Relaxed crystal structures

AcIr2 (Fd-3m), relaxed in PBE:
{"group": "Fd-3m", "origin": 2, "cell": {"a": 7.873}, "sites": [["Ac", "8a", 0.125, 0.125, 0.125], ["Ir", "16d", 0.5, 0.5, 0.5]]}

RaIr2 (Fd-3m), relaxed in PBE:
{"group": "Fd-3m", "origin": 2, "cell": {"a": 8.027}, "sites": [["Ra", "8a", 0.125, 0.125, 0.125], ["Ir", "16d", 0.5, 0.5, 0.5]]}
